Relaxed crystal structures

HgCd2Te3 (Cc), relaxed in r2SCAN:
{"group": "Cc", "cell": {"a": 8.037, "b": 13.918, "c": 8.041, "beta": 109.5}, "sites": [["Hg", "4a", 0, 0.0835, 0], ["Cd", "4a", -0.0005, 0.4168, 0.0003], ["Cd", "4a", 0.0006, 0.25, 0.5006], ["Te", "4a", 0.3752, 0.2495, 0.6261], ["Te", "4a", 0.3746, 0.4164, 0.1246], ["Te", "4a", 0.376, 0.0834, 0.1259]]}

AgMgGaSe3 (Cc), relaxed in r2SCAN:
{"group": "Cc", "cell": {"a": 12.463, "b": 7.24, "c": 6.779, "beta": 90.38}, "sites": [["Ag", "4a", 0.17, 0.1683, 0], ["Mg", "4a", 0.8431, 0.1648, -0.001], ["Ga", "4a", 0.0104, 0.3356, 0.5147], ["Se", "4a", 0.003, 0.352, 0.1496], ["Se", "4a", 0.1696, 0.1832, 0.6111], ["Se", "4a", 0.8535, 0.1711, 0.6208]]}
